Relaxed point defects in Bi4Sb2S9 (C2/c)

Each is one defect in a periodic cell, named by the atoms that it adds and removes. Nearby atoms may have rearranged, and its site needn't be the most stable one. Unless it was free, the lattice is the bulk crystal's, which may come from another functional.

Ta in place of one Sb atom (Bi24S54Sb11Ta, charge +2), relaxed in HSE06:
90
Lattice="11.3984 0 0.245 5.6992 11.5477 0.1225 0.2512 0 18.9568" pbc="T T T"
Bi 9.683 0.146 0.382
Bi 3.941 4.021 0.475
Bi 9.257 7.888 0.658
S 11.795 1.217 1.525
S 6.035 5.113 1.53
S 7.624 1.907 1.583
S 7.507 9.661 1.553
S 13.2 5.833 1.742
S 11.399 8.893 1.682
S 14.902 8.902 1.762
S 3.792 1.175 1.93
S 9.445 5.054 2.113
Sb 5.7 0.007 3.051
Sb 11.371 3.954 3.178
Sb 5.799 7.518 3.247
Bi 7.715 3.655 3.517
Bi 7.722 11.507 3.532
Bi 13.344 7.633 3.61
S 4.005 6.413 4.464
S 9.87 2.561 4.606
S 9.795 10.283 4.602
S 5.799 1.797 4.846
S 5.708 9.535 4.805
S 11.572 5.688 4.993
S 7.335 6.514 5.011
S 1.89 2.566 5.106
S 13.223 10.312 5.322
Bi 3.992 3.717 6.243
Bi 9.646 7.694 6.3
Bi 15.318 11.507 6.448
Sb 5.952 0.032 6.647
Sb 5.855 7.86 6.673
Sb 11.686 3.842 6.763
S 7.811 8.934 7.704
S 7.825 1.169 7.814
S 13.571 4.967 7.956
S 4.077 1.922 8.126
S 9.586 5.76 8.081
S 11.244 8.868 8.234
S 5.648 5.119 8.338
S 15.403 9.611 8.262
S 11.286 1.288 8.413
Bi 1.973 0.139 9.217
Bi 7.718 3.963 9.36
Bi 13.354 7.718 9.374
Bi 3.964 3.802 9.95
Bi 9.643 7.564 9.999
Bi 15.376 11.418 10.172
S 11.72 6.425 11.015
S 6.066 10.287 10.966
S 1.95 1.938 11.114
S 6.064 2.631 11.074
S 13.269 9.623 11.178
S 7.813 5.73 11.287
S 3.774 6.557 11.324
S 9.536 10.341 11.547
S 9.456 2.5 11.748
Sb 5.684 7.661 12.493
Sb 11.409 11.459 12.724
Sb 11.344 3.676 12.825
Bi 2.081 0.058 12.948
Bi 7.581 3.773 13.06
Bi 13.404 7.848 13.079
S 4.173 1.215 14.07
S 15.532 9.022 14.123
S 5.721 5.87 14.33
S 11.585 9.69 14.529
S 11.804 2.028 14.575
S 9.869 4.645 14.646
S 7.61 8.825 14.622
S 7.543 1.261 14.682
S 13.133 5.164 14.938
Bi 9.79 0.245 15.622
Bi 3.878 4.07 15.76
Bi 9.617 7.559 15.764
Sb 5.922 7.698 16.071
Sb 11.771 11.491 16.304
Ta 11.657 3.977 16.374
S 2.013 2.885 17.289
S 7.756 6.551 17.268
S 9.954 2.211 17.398
S 13.794 10.52 17.394
S 5.888 10.516 17.502
S 4.089 5.884 17.597
S 9.958 9.403 17.595
S 5.775 2.765 17.671
S 11.038 5.667 17.739
Bi 2.257 0.019 18.558
Bi 7.911 3.839 18.738
Bi 13.483 7.833 19.028

Ta in place of one Sb atom (Bi24S54Sb11Ta, charge +1, atomic moments summing to 0.7 μB), relaxed in HSE06:
90
Lattice="11.3984 0 0.245 5.6992 11.5477 0.1225 0.2512 0 18.9568" pbc="T T T"
Bi 9.713 0.216 0.35
Bi 3.916 3.982 0.421
Bi 9.272 7.903 0.649
S 11.822 1.281 1.508
S 7.492 9.687 1.515
S 7.649 1.918 1.615
S 5.993 5.087 1.558
S 11.442 8.88 1.641
S 13.168 5.772 1.75
S 14.929 8.802 1.774
S 3.794 1.173 1.926
S 9.43 5.068 2.151
Sb 11.348 3.943 3.203
Sb 5.747 7.53 3.165
Sb 11.393 11.543 3.163
Bi 7.695 3.67 3.541
Bi 7.707 11.474 3.492
Bi 13.337 7.619 3.58
S 4.01 6.405 4.441
S 9.84 2.557 4.64
S 9.788 10.259 4.574
S 5.78 1.78 4.838
S 5.682 9.534 4.774
S 11.559 5.679 5.013
S 7.352 6.544 4.985
S 1.876 2.563 5.118
S 13.224 10.3 5.318
Bi 3.977 3.714 6.244
Bi 9.638 7.672 6.304
Bi 15.317 11.494 6.446
Sb 5.948 0.021 6.639
Sb 5.867 7.833 6.621
Sb 11.681 3.844 6.779
S 7.797 8.923 7.692
S 7.813 1.177 7.795
S 13.572 4.977 7.95
S 4.067 1.917 8.117
S 9.59 5.755 8.093
S 11.254 8.865 8.249
S 5.663 5.106 8.342
S 15.396 9.619 8.278
S 11.279 1.281 8.414
Bi 1.965 0.13 9.219
Bi 7.713 3.946 9.417
Bi 13.367 7.732 9.392
Bi 3.981 3.786 9.959
Bi 9.646 7.555 10.009
Bi 15.347 11.434 10.172
S 11.725 6.425 11.033
S 6.041 10.308 10.954
S 1.965 1.926 11.108
S 6.056 2.643 11.096
S 13.275 9.614 11.207
S 7.814 5.744 11.314
S 3.799 6.558 11.336
S 9.511 10.312 11.565
S 9.477 2.543 11.768
Sb 5.72 7.679 12.497
Sb 11.38 11.453 12.732
Sb 11.406 3.709 12.842
Bi 2.054 0.043 12.955
Bi 7.653 3.818 13.148
Bi 13.43 7.813 13.109
S 4.14 1.184 14.088
S 15.546 9.043 14.126
S 5.737 5.924 14.318
S 11.603 9.686 14.532
S 11.78 2.028 14.596
S 9.885 4.728 14.581
S 7.641 8.847 14.617
S 7.531 1.257 14.667
S 13.122 5.144 14.945
Bi 9.774 0.227 15.603
Bi 3.85 4.044 15.702
Bi 9.651 7.571 15.784
Sb 5.943 7.73 16.066
Sb 11.786 11.477 16.32
Ta 11.569 3.947 16.423
S 2.063 2.899 17.28
S 7.765 6.558 17.256
S 9.896 2.212 17.41
S 13.798 10.495 17.398
S 5.914 10.579 17.462
S 4.121 5.872 17.57
S 9.945 9.438 17.6
S 5.801 2.726 17.703
S 11.056 5.726 17.775
Bi 2.27 0.112 18.511
Bi 7.893 3.846 18.765
Bi 13.509 7.713 18.992

Ta in place of one Sb atom (Bi24S54Sb11Ta, atomic moments summing to 1.4 μB), relaxed in HSE06:
90
Lattice="11.3984 0 0.245 5.6992 11.5477 0.1225 0.2512 0 18.9568" pbc="T T T"
Bi 9.728 0.248 0.343
Bi 3.899 4.002 0.403
Bi 9.325 7.994 0.732
S 11.831 1.341 1.443
S 5.964 5.126 1.5
S 7.477 9.747 1.477
S 7.665 1.943 1.605
S 11.551 8.977 1.56
S 13.169 5.841 1.682
S 3.832 1.19 1.892
S 15.161 8.969 2.145
S 9.418 5.117 2.167
Sb 5.711 0.008 3.029
Sb 5.591 7.815 3.054
Sb 11.343 3.984 3.182
Bi 7.691 3.701 3.539
Bi 13.361 7.667 3.542
Bi 7.739 11.495 3.47
S 4.048 6.471 4.422
S 9.789 10.24 4.511
S 9.836 2.582 4.616
S 5.782 1.779 4.848
S 5.844 9.558 4.888
S 11.576 5.686 5.019
S 1.899 2.586 5.089
S 7.506 6.419 5.219
S 13.194 10.265 5.342
Bi 3.982 3.738 6.225
Bi 9.611 7.555 6.329
Bi 15.303 11.448 6.428
Sb 5.96 7.733 6.637
Sb 5.937 0.021 6.651
Sb 11.699 3.854 6.762
S 7.803 1.174 7.785
S 7.835 8.847 7.803
S 13.58 4.995 7.94
S 4.05 1.921 8.084
S 9.721 5.729 8.201
S 15.382 9.614 8.288
S 11.282 1.256 8.381
S 5.67 5.102 8.353
S 11.298 8.92 8.379
Bi 1.949 0.097 9.196
Bi 7.736 3.948 9.411
Bi 13.378 7.776 9.435
Bi 3.995 3.766 9.942
Bi 9.696 7.597 10.053
Bi 15.338 11.436 10.15
S 6.028 10.292 10.933
S 1.962 1.904 11.084
S 6.06 2.599 11.056
S 11.762 6.454 11.129
S 7.804 5.724 11.323
S 13.352 9.616 11.288
S 3.812 6.502 11.413
S 9.498 10.299 11.555
S 9.46 2.543 11.735
Sb 5.735 7.633 12.518
Sb 11.367 11.432 12.729
Sb 11.392 3.706 12.819
Bi 2.027 0.034 12.933
Bi 7.627 3.79 13.128
Bi 13.441 7.787 13.159
S 4.112 1.173 14.059
S 15.586 9.027 14.152
S 5.761 5.917 14.363
S 11.743 1.985 14.54
S 9.85 4.708 14.541
S 11.568 9.666 14.533
S 7.521 1.221 14.632
S 7.644 8.837 14.655
S 13.059 5.147 14.961
Bi 9.756 0.167 15.575
Bi 3.808 4.032 15.661
Bi 9.618 7.544 15.832
Sb 5.915 7.751 16.096
Sb 11.786 11.462 16.316
Ta 11.501 3.86 16.391
S 2.038 2.873 17.246
S 7.726 6.602 17.329
S 9.834 2.158 17.371
S 13.782 10.458 17.371
S 5.927 10.6 17.433
S 4.032 5.861 17.504
S 9.948 9.437 17.6
S 5.78 2.748 17.66
S 10.883 5.531 17.785
Bi 2.272 0.181 18.44
Bi 13.269 7.576 18.712
Bi 7.846 3.889 18.756

Ta in place of one Sb atom (Bi24S54Sb11Ta, charge -1, atomic moments summing to 0.7 μB), loosely relaxed in HSE06:
90
Lattice="11.3984 0 0.245 5.6992 11.5477 0.1225 0.2512 0 18.9568" pbc="T T T"
Bi 3.901 4.031 0.34
Bi 9.667 0.233 0.4
Bi 10.09 7.842 0.618
S 11.729 1.364 1.449
S 5.965 5.156 1.427
S 7.625 1.988 1.582
S 7.623 9.687 1.621
S 13.218 5.93 1.802
S 11.845 9.296 1.762
S 3.763 1.258 1.903
S 9.457 5.137 2.126
S 15.305 8.988 2.235
Sb 5.65 0.16 3.104
Sb 5.789 7.847 3.062
Sb 11.378 3.994 3.172
Bi 7.702 3.754 3.498
Bi 7.669 11.5 3.459
Bi 13.542 7.701 3.678
S 4.213 6.454 4.461
S 9.824 2.616 4.584
S 9.772 10.396 4.627
S 5.911 9.549 4.937
S 5.8 1.951 4.961
S 11.568 5.716 5.015
S 1.86 2.645 5.086
S 7.545 6.403 5.27
S 13.191 10.395 5.31
Bi 3.935 3.817 6.225
Bi 9.641 7.592 6.336
Bi 15.336 11.489 6.424
Sb 5.959 0.112 6.675
Sb 5.97 7.705 6.665
Sb 11.655 3.891 6.757
S 7.873 1.223 7.804
S 7.858 8.827 7.859
S 13.503 5.03 7.978
S 3.993 1.953 8.063
S 9.721 5.752 8.183
S 15.358 9.608 8.245
S 11.29 1.236 8.377
S 5.59 5.135 8.365
S 11.312 8.931 8.404
Bi 1.977 0.058 9.158
Bi 7.681 3.962 9.384
Bi 13.382 7.759 9.442
Bi 3.925 3.754 9.946
Bi 9.684 7.594 10.052
Bi 15.357 11.413 10.134
S 6.052 10.252 10.9
S 6.024 2.597 10.986
S 1.943 1.864 11.051
S 11.767 6.433 11.127
S 7.765 5.727 11.313
S 13.372 9.587 11.312
S 3.813 6.471 11.445
S 9.503 10.297 11.484
S 9.419 2.562 11.592
Sb 5.739 7.604 12.552
Sb 11.376 3.665 12.734
Sb 11.387 11.433 12.664
Bi 7.727 11.54 13.019
Bi 7.646 3.768 13.105
Bi 13.422 7.733 13.161
S 4.116 1.197 13.964
S 15.56 8.97 14.173
S 11.594 1.871 14.417
S 9.843 4.696 14.429
S 5.804 5.881 14.375
S 11.489 9.666 14.463
S 7.514 1.165 14.575
S 7.603 8.861 14.705
S 13.036 5.017 14.84
Bi 9.673 0.064 15.618
Bi 3.801 3.961 15.636
Bi 9.557 7.548 15.858
Sb 5.861 7.713 16.133
Sb 11.656 11.45 16.241
Ta 11.502 3.707 16.274
S 2.024 2.752 17.142
S 9.81 2.075 17.335
S 3.93 5.847 17.427
S 7.697 6.652 17.395
S 13.618 10.453 17.37
S 5.788 2.783 17.624
S 10.737 5.332 17.639
S 9.947 9.491 17.585
S 5.836 10.465 17.552
Bi 7.89 3.919 18.702
Bi 7.919 11.519 18.701
Bi 13.304 7.781 18.898

Ta in place of one Sb atom (Bi24S54Sb11Ta, charge -2), loosely relaxed in HSE06:
90
Lattice="11.3984 0 0.245 5.6992 11.5477 0.1225 0.2512 0 18.9568" pbc="T T T"
Bi 3.896 4.033 0.317
Bi 9.63 0.214 0.447
Bi 10.084 7.838 0.638
S 11.724 1.384 1.447
S 5.951 5.146 1.438
S 7.641 1.976 1.565
S 7.579 9.691 1.583
S 13.198 5.9 1.802
S 11.838 9.285 1.81
S 3.738 1.26 1.897
S 9.469 5.118 2.122
S 15.315 8.923 2.272
Sb 5.618 0.162 3.105
Sb 5.791 7.782 3.09
Sb 11.381 3.969 3.177
Bi 7.606 11.51 3.4
Bi 7.698 3.737 3.481
Bi 13.558 7.644 3.698
S 4.227 6.385 4.496
S 9.809 2.589 4.583
S 9.742 10.417 4.62
S 5.904 9.516 4.947
S 5.793 1.952 4.968
S 11.549 5.694 5.027
S 1.852 2.635 5.096
S 7.546 6.371 5.315
S 13.185 10.383 5.308
Bi 3.928 3.791 6.243
Bi 9.642 7.577 6.362
Bi 15.324 11.474 6.414
Sb 5.945 0.101 6.663
Sb 5.972 7.692 6.694
Sb 11.644 3.875 6.771
S 7.863 1.217 7.794
S 7.863 8.817 7.88
S 13.491 5.023 7.981
S 3.986 1.931 8.097
S 9.717 5.734 8.207
S 15.343 9.604 8.252
S 11.279 1.233 8.385
S 5.578 5.12 8.39
S 11.311 8.919 8.422
Bi 1.962 0.048 9.174
Bi 7.66 3.942 9.439
Bi 13.387 7.756 9.46
Bi 3.899 3.744 9.967
Bi 9.691 7.576 10.081
Bi 15.325 11.419 10.134
S 6.009 10.246 10.899
S 5.989 2.605 11.033
S 1.935 1.843 11.064
S 11.78 6.423 11.154
S 7.776 5.719 11.348
S 13.365 9.581 11.326
S 3.843 6.492 11.439
S 9.489 10.266 11.501
S 9.373 2.536 11.638
Sb 5.77 7.63 12.556
Sb 11.37 3.634 12.728
Sb 11.366 11.418 12.685
Bi 7.69 11.501 13.038
Bi 7.614 3.767 13.177
Bi 13.453 7.716 13.18
S 4.075 1.159 13.982
S 15.585 8.997 14.172
S 11.631 1.847 14.425
S 9.871 4.681 14.436
S 5.793 5.903 14.376
S 11.517 9.656 14.488
S 7.478 1.173 14.555
S 7.619 8.875 14.705
S 13.038 5.002 14.795
Bi 9.686 0.1 15.615
Bi 3.788 3.967 15.601
Bi 9.579 7.55 15.87
Sb 5.866 7.73 16.136
Ta 11.436 3.711 16.271
Sb 11.662 11.457 16.258
S 1.997 2.781 17.116
S 9.774 2.202 17.22
S 3.939 5.858 17.407
S 7.697 6.643 17.385
S 13.624 10.482 17.393
S 5.79 10.512 17.496
S 5.791 2.781 17.614
S 10.783 5.374 17.616
S 9.958 9.484 17.596
Bi 2.164 0.003 18.544
Bi 7.894 3.907 18.69
Bi 13.304 7.798 18.929

W in place of one Bi atom (Bi23S54Sb12W, charge +3), loosely relaxed in r2SCAN+rVV10:
90
Lattice="11.3984 0 0.245 5.6992 11.5477 0.1225 0.2512 0 18.9568" pbc="T T T"
Bi 3.816 3.879 0.398
Bi 9.363 0.131 0.497
Bi 9.533 7.67 0.554
S 5.899 5.076 1.453
S 7.39 1.875 1.59
S 11.517 1.244 1.672
S 13.297 5.724 1.804
S 11.689 8.869 1.764
S 7.512 9.615 1.755
S 9.385 4.878 1.919
S 3.607 1.168 2.013
S 15.133 8.952 2.106
Sb 5.817 7.96 2.765
Sb 11.25 3.643 3.049
Sb 5.573 0.069 3.154
Bi 7.524 3.746 3.487
Bi 13.301 7.658 3.558
Bi 7.55 11.504 3.68
S 9.679 2.524 4.6
S 9.681 10.311 4.732
S 4.231 6.225 4.887
S 7.72 6.449 4.906
S 5.695 9.383 4.851
S 5.767 1.829 5.009
S 11.49 5.715 5.046
S 1.685 2.651 5.071
S 13.026 10.166 5.411
Bi 9.861 7.473 6.149
Bi 3.856 3.825 6.263
Sb 5.895 7.32 6.354
Bi 15.139 11.317 6.379
Sb 11.483 3.835 6.802
Sb 11.457 11.486 6.943
S 7.785 0.989 7.96
S 13.376 4.826 8.12
S 8.287 9.949 8.064
S 11.696 1.012 8.246
S 9.456 5.948 8.193
S 5.461 4.941 8.282
S 11.501 8.827 8.286
S 15.527 9.501 8.251
S 3.762 1.57 8.392
W 2.006 0.151 9.113
Bi 7.694 3.931 9.316
Bi 13.562 7.668 9.452
Bi 9.72 7.868 10.035
Bi 3.829 3.667 10.11
Bi 15.421 11.274 10.171
S 6.356 10.387 10.812
S 1.834 1.873 10.993
S 6.045 2.64 11.061
S 7.691 5.821 11.159
S 11.737 6.61 11.152
S 13.537 9.643 11.249
S 9.529 10.681 11.233
S 9.533 2.685 11.444
S 3.827 6.409 11.52
Sb 5.81 0.128 12.417
Sb 11.472 3.852 12.565
Sb 5.79 7.581 12.57
Bi 2.077 0.112 12.921
Bi 7.805 3.977 13.067
Bi 13.446 7.787 13.27
S 4.22 1.355 13.919
S 9.942 5.166 14.122
S 15.622 8.937 14.322
S 11.481 9.717 14.343
S 11.579 2.037 14.382
S 5.99 5.871 14.421
S 7.597 1.246 14.595
S 7.616 9.014 14.716
S 13.302 5.138 14.76
Bi 4.057 3.929 15.596
Bi 9.738 0.08 15.703
Bi 9.756 7.869 15.793
Sb 11.694 3.832 16.21
Sb 6.03 7.766 16.22
Sb 11.695 11.516 16.196
S 2.233 2.612 17.101
S 7.972 6.594 17.397
S 13.631 10.361 17.351
S 4.106 5.773 17.513
S 9.798 1.962 17.589
S 5.698 2.586 17.597
S 5.735 10.354 17.679
S 11.453 6.456 17.831
S 9.858 9.686 17.773
Bi 2.087 0.021 18.569
Bi 7.79 3.783 18.672
Bi 13.589 7.575 18.844

W in place of one Bi atom (Bi23S54Sb12W, charge +1), loosely relaxed in r2SCAN+rVV10:
90
Lattice="11.3984 0 0.245 5.6992 11.5477 0.1225 0.2512 0 18.9568" pbc="T T T"
Bi 3.935 3.833 0.403
Bi 9.499 0.099 0.555
Bi 9.442 7.788 0.596
S 5.953 5.097 1.46
S 11.616 1.244 1.627
S 11.566 8.94 1.591
S 7.535 1.918 1.694
S 13.181 5.717 1.702
S 7.514 9.597 1.656
S 3.711 1.207 1.886
S 9.431 5.025 2.067
S 15.043 8.828 2.068
Sb 5.64 0.076 3.061
Sb 5.61 7.683 3.052
Sb 11.334 3.829 3.22
Bi 7.599 3.761 3.59
Bi 7.581 11.464 3.57
Bi 13.273 7.541 3.657
S 4.007 6.398 4.505
S 9.743 10.28 4.62
S 9.72 2.556 4.682
S 5.702 9.566 4.83
S 5.769 1.842 4.891
S 11.466 5.667 5.018
S 1.742 2.508 5.149
S 7.444 6.486 5.133
S 13.225 10.26 5.372
Bi 3.885 3.749 6.238
Bi 9.61 7.655 6.272
Bi 15.319 11.467 6.572
Sb 5.895 7.743 6.691
Sb 11.593 11.502 6.818
Sb 11.557 3.836 6.851
S 7.813 8.886 7.836
S 7.756 1.119 7.931
S 13.472 4.994 7.988
S 4.005 1.921 8.157
S 5.544 5.158 8.217
S 9.645 5.776 8.161
S 11.319 8.927 8.281
S 11.218 1.306 8.527
S 15.538 9.64 8.512
Bi 1.994 0.14 9.286
Bi 7.635 3.986 9.28
Bi 13.482 7.826 9.315
Bi 3.9 3.799 10.016
Bi 9.682 7.581 10.069
Bi 9.573 0.041 10.263
S 11.808 6.31 10.999
S 2.056 1.964 11.147
S 6.022 2.687 11.099
S 7.668 5.856 11.172
S 3.932 6.71 11.343
S 13.183 9.594 11.266
S 9.536 2.752 11.38
S 6.082 10.691 11.406
S 9.262 10.488 11.708
Sb 11.579 3.779 12.472
Sb 5.684 7.945 12.631
Sb 11.395 11.493 12.64
W 1.959 0.088 13.043
Bi 7.846 3.972 13.045
Bi 13.326 7.688 13.083
S 3.894 1.102 13.939
S 11.689 1.732 14.203
S 10.054 5.017 14.16
S 6 5.952 14.3
S 15.358 8.888 14.386
S 13.534 4.817 14.487
S 11.538 9.642 14.468
S 7.583 1.199 14.622
S 7.302 10.012 14.571
Bi 4.234 3.6 15.396
Bi 9.818 0.001 15.715
Bi 9.774 7.667 15.862
Sb 11.918 3.632 16.028
Sb 11.745 11.476 16.264
Sb 5.74 7.306 16.378
S 2.472 2.56 17.028
S 4.044 5.738 17.315
S 7.857 6.425 17.346
S 13.645 10.375 17.418
S 9.899 1.931 17.587
S 11.337 6.497 17.624
S 9.712 9.605 17.62
S 5.868 2.622 17.669
S 5.657 10.262 17.718
Bi 7.771 11.453 18.718
Bi 7.995 3.774 18.774
Bi 13.524 7.707 18.924

W in place of one Bi atom (Bi23S54Sb12W, charge -1), loosely relaxed in r2SCAN+rVV10:
90
Lattice="11.3984 0 0.245 5.6992 11.5477 0.1225 0.2512 0 18.9568" pbc="T T T"
Bi 9.509 0.182 0.521
Bi 3.749 3.875 0.53
S 11.733 8.999 1.426
S 5.918 5.004 1.603
S 7.571 9.546 1.596
S 11.558 1.286 1.682
S 13.152 5.775 1.678
S 7.488 1.737 1.843
S 3.718 1.093 1.897
S 9.399 4.903 2.007
S 15.132 8.888 2.212
Sb 5.644 7.656 3.08
Sb 11.299 3.761 3.177
Sb 11.355 11.495 3.2
Bi 7.587 11.365 3.524
Bi 7.598 3.692 3.589
Bi 13.235 7.589 3.618
S 3.984 6.392 4.487
S 9.672 10.191 4.693
S 9.781 2.562 4.761
S 5.704 1.782 4.888
S 5.726 9.51 4.868
S 11.407 5.724 5.023
S 1.785 2.602 5.126
S 7.49 6.437 5.264
S 13.078 10.165 5.394
Bi 3.934 3.765 6.2
Bi 9.604 7.683 6.398
Bi 15.226 11.337 6.493
Sb 5.816 7.669 6.694
Sb 11.603 3.916 6.81
Sb 11.505 11.53 6.864
S 7.747 1.125 7.86
S 7.68 8.862 7.897
S 13.545 5.068 8.004
S 3.992 1.91 8.082
S 5.635 5.136 8.229
S 11.287 1.167 8.304
S 9.71 5.835 8.323
S 15.35 9.524 8.441
S 11.159 9.059 8.572
Bi 1.974 0.029 9.151
Bi 7.758 3.947 9.281
Bi 13.249 7.741 9.666
Bi 3.981 3.835 9.957
Bi 9.413 7.68 10.176
Bi 15.382 11.511 10.247
S 1.959 2.014 10.94
S 6.103 2.573 10.96
S 7.624 5.725 11.236
S 6.108 10.583 11.252
S 9.626 2.724 11.359
S 11.496 6.653 11.402
S 3.517 6.394 11.474
S 13.502 9.673 11.567
S 9.274 10.584 11.674
Sb 11.517 3.844 12.615
Sb 11.682 11.377 12.64
Sb 5.81 7.692 12.72
W 2.304 0.558 12.816
Bi 7.761 3.71 13.034
Bi 13.436 7.663 13.46
S 4.133 1.461 13.725
S 11.917 1.762 14.068
Bi 8.547 8.223 14.106
S 9.924 4.901 14.202
S 7.732 0.901 14.254
S 5.927 5.635 14.339
S 11.347 9.695 14.438
S 7.389 10.521 14.497
S 15.634 8.662 14.658
S 13.294 5.019 14.776
Bi 4.001 3.85 15.842
Bi 15.836 11.389 15.888
Sb 6.655 7.231 16.187
Sb 11.846 11.418 16.19
Sb 11.628 4.467 16.547
S 8.432 5.89 17.22
S 13.757 10.268 17.23
S 11.833 6.929 17.311
S 2.047 2.922 17.375
S 9.646 9.736 17.419
S 9.748 1.907 17.486
S 4.295 5.741 17.619
S 5.724 10.232 17.731
S 5.651 2.511 17.75
Bi 7.947 11.418 18.717
Bi 7.788 3.72 18.779
Bi 13.879 7.726 18.9
Bi 9.957 7.804 19.084

W in place of one Bi atom (Bi23S54Sb12W, charge -3, atomic moments summing to 1.7 μB), relaxed in r2SCAN+rVV10:
90
Lattice="11.3984 0 0.245 5.6992 11.5477 0.1225 0.2512 0 18.9568" pbc="T T T"
Bi 3.907 3.839 0.392
Bi 9.554 7.706 0.535
Bi 15.056 11.467 0.694
S 7.512 1.736 1.54
S 5.969 5.016 1.462
S 11.613 8.921 1.611
S 7.541 9.435 1.734
S 11.452 0.964 1.761
S 3.64 1.176 1.872
S 13.341 5.717 1.908
S 9.45 4.92 1.971
S 15.06 8.894 2.448
Sb 5.571 0.083 2.972
Sb 11.386 3.749 3.162
Sb 5.504 7.639 3.533
Bi 7.616 3.8 3.584
Bi 7.559 11.234 3.701
Bi 13.169 7.605 3.798
S 9.736 2.493 4.635
S 9.842 10.171 4.623
S 5.699 1.82 4.876
S 11.353 5.555 4.93
S 3.767 6.641 4.998
S 1.706 2.439 5.082
S 5.985 9.49 5.119
S 7.123 5.797 5.292
S 13.198 10.304 5.295
Bi 3.79 3.741 6.22
Bi 8.986 7.291 6.287
Bi 15.325 11.384 6.387
Sb 11.436 3.764 6.738
Sb 11.49 11.462 6.758
S 7.77 1.151 7.792
S 8.132 10.539 7.806
S 13.352 4.914 7.959
S 11.284 8.751 8.093
S 3.736 1.871 8.24
S 5.484 5.076 8.182
S 9.704 5.643 8.23
S 15.397 9.641 8.337
Sb 7.175 8.321 8.398
S 11.289 1.35 8.512
Bi 13.438 7.746 9.147
W 1.812 0.559 9.239
Bi 7.661 3.94 9.202
Bi 3.874 3.943 9.953
Bi 9.643 7.803 10.008
Bi 15.132 11.523 10.14
S 6.116 10.665 10.78
S 1.985 2.076 11.111
S 5.949 2.696 11.072
S 7.644 5.814 11.086
S 12.151 6.138 11.052
S 13.178 9.537 11.106
S 9.373 10.738 11.089
S 4.071 6.75 11.209
S 9.588 2.853 11.315
Sb 5.635 0.126 12.293
Sb 11.52 3.999 12.53
Sb 5.934 7.805 12.47
Bi 1.914 0.138 12.884
Bi 7.803 3.998 12.975
Bi 13.505 7.696 12.952
S 4.151 1.265 13.941
S 9.914 5.241 14.075
S 15.672 9.084 14.082
S 5.929 5.924 14.2
S 11.456 9.655 14.216
S 11.473 1.938 14.409
S 7.699 1.134 14.539
S 13.342 5.027 14.717
S 7.701 9.022 14.712
Bi 4.133 3.916 15.603
Bi 9.822 7.802 15.759
Bi 15.514 11.518 15.862
Sb 6.066 7.709 16.125
Sb 11.758 11.394 16.066
Sb 11.785 3.711 16.203
S 2.33 2.554 17.033
S 7.957 6.502 17.242
S 13.622 10.173 17.236
S 4.147 5.767 17.487
S 5.778 2.571 17.6
S 9.894 1.805 17.673
S 9.846 9.633 17.679
S 5.729 10.12 17.702
S 11.558 6.441 17.82
Bi 7.916 3.674 18.752
Bi 7.755 11.335 18.879
Bi 13.607 7.593 18.99

W in place of one Bi atom (Bi23S54Sb12W, charge -2, atomic moments summing to 0.9 μB), loosely relaxed in r2SCAN+rVV10:
90
Lattice="11.3984 0 0.245 5.6992 11.5477 0.1225 0.2512 0 18.9568" pbc="T T T"
Bi 9.52 0.166 0.54
Bi 3.751 3.915 0.511
S 11.708 9.017 1.416
S 5.933 5.024 1.582
S 7.594 9.541 1.625
S 11.563 1.277 1.712
S 13.121 5.785 1.66
S 7.47 1.741 1.825
S 3.719 1.124 1.94
S 9.417 4.883 1.993
S 15.106 8.892 2.212
Sb 5.626 7.654 3.079
Sb 11.295 3.734 3.189
Sb 11.347 11.525 3.219
Bi 7.582 11.37 3.54
Bi 7.6 3.694 3.578
Bi 13.206 7.587 3.605
S 3.951 6.365 4.444
S 9.68 10.214 4.725
S 9.765 2.548 4.769
S 5.759 1.791 4.919
S 5.708 9.497 4.866
S 11.407 5.71 5.025
S 1.769 2.568 5.154
S 7.468 6.423 5.225
S 13.123 10.14 5.437
Bi 3.934 3.755 6.179
Bi 9.584 7.688 6.42
Bi 15.267 11.307 6.586
Sb 5.794 7.621 6.683
Sb 11.591 3.915 6.818
Sb 11.538 11.479 6.883
S 7.639 8.821 7.872
S 7.761 1.041 7.96
S 13.545 5.048 7.993
S 4.038 1.914 8.069
S 5.645 5.12 8.196
S 9.705 5.837 8.333
S 11.304 1.174 8.359
S 11.088 9.066 8.536
S 15.417 9.488 8.515
Bi 2.09 0.079 9.139
Bi 7.753 3.925 9.261
Bi 13.21 7.688 9.684
Bi 3.956 3.82 9.963
Bi 9.36 7.708 10.178
Bi 15.48 11.49 10.327
S 1.972 2.019 10.903
S 6.088 2.571 10.945
S 7.637 5.685 11.221
S 6.254 10.594 11.334
S 9.6 2.692 11.379
S 3.361 6.355 11.39
S 11.427 6.72 11.419
S 13.434 9.679 11.51
S 9.378 10.621 11.593
Sb 11.497 3.85 12.611
Sb 5.846 7.72 12.622
Sb 11.605 11.381 12.574
W 2.282 0.577 12.879
Bi 7.735 3.689 13.051
Bi 13.45 7.735 13.438
S 4.125 1.538 13.727
Bi 8.521 8.211 13.984
S 11.884 1.766 14.067
S 9.895 4.868 14.212
S 7.847 0.955 14.346
S 5.899 5.654 14.301
S 11.369 9.737 14.433
S 15.677 8.747 14.547
S 7.517 10.538 14.578
S 13.266 5.041 14.766
Bi 3.98 3.896 15.828
Bi 15.857 11.435 15.886
Sb 6.693 7.242 16.133
Sb 11.931 11.475 16.146
Sb 11.623 4.488 16.557
S 8.429 5.882 17.201
S 13.791 10.271 17.228
S 11.821 6.953 17.3
S 2.041 2.96 17.385
S 9.603 9.699 17.408
S 9.787 1.911 17.526
S 4.292 5.786 17.61
S 5.636 2.541 17.737
S 5.726 10.212 17.775
Bi 7.95 11.369 18.706
Bi 7.786 3.713 18.767
Bi 13.862 7.754 18.898
Bi 9.94 7.799 19.084
